Relaxed structures: AgIF6

In AgIF6, every F atom was replaced by Cl or Br. Each began in the structure of AgIF6, and the atoms and the lattice relaxed within its symmetry.

AgIF6 (Fm-3m), relaxed in SCAN (GPAW):
{"group": "Fm-3m", "cell": {"a": 8.729}, "sites": [["Ag", "4a", 0, 0, 0], ["F", "24e", 0, 0, 0.2677], ["I", "4b", 0, 0, 0.5]]}

AgIF6 (Fm-3m), relaxed in LDA (CP2K):
{"group": "Fm-3m", "cell": {"a": 8.628}, "sites": [["Ag", "4a", 0, 0, 0], ["F", "24e", 0, 0, 0.2619], ["I", "4b", 0, 0, 0.5]]}

AgICl6 (Fm-3m), unstable to distortion according to a learned potential, relaxed in PBEsol (our DFT code):
{"group": "Fm-3m", "cell": {"a": 10.145}, "sites": [["Ag", "4a", 0, 0, 0], ["Cl", "24e", 0, 0, 0.252], ["I", "4b", 0, 0, 0.5]]}

AgICl6 (Fm-3m), unstable to distortion according to a learned potential, relaxed in SCAN (GPAW):
{"group": "Fm-3m", "cell": {"a": 10.244}, "sites": [["Ag", "4a", 0, 0, 0], ["Cl", "24e", 0, 0, 0.2534], ["I", "4b", 0, 0, 0.5]]}

AgICl6 (Fm-3m), unstable to distortion according to a learned potential, relaxed in LDA (CP2K):
{"group": "Fm-3m", "cell": {"a": 10.089}, "sites": [["Ag", "4a", 0, 0, 0], ["Cl", "24e", 0, 0, 0.2473], ["I", "4b", 0, 0, 0.5]]}

AgIBr6 (Fm-3m), unstable to distortion according to a learned potential, relaxed in PBEsol (our DFT code):
{"group": "Fm-3m", "cell": {"a": 10.726}, "sites": [["Ag", "4a", 0, 0, 0], ["Br", "24e", 0, 0, 0.2464], ["I", "4b", 0, 0, 0.5]]}

AgIBr6 (Fm-3m), unstable to distortion according to a learned potential, relaxed in SCAN (GPAW):
{"group": "Fm-3m", "cell": {"a": 10.831}, "sites": [["Ag", "4a", 0, 0, 0], ["Br", "24e", 0, 0, 0.2491], ["I", "4b", 0, 0, 0.5]]}

AgIBr6 (Fm-3m), unstable to distortion according to a learned potential, relaxed in LDA (CP2K):
{"group": "Fm-3m", "cell": {"a": 10.737}, "sites": [["Ag", "4a", 0, 0, 0], ["Br", "24e", 0, 0, 0.242], ["I", "4b", 0, 0, 0.5]]}
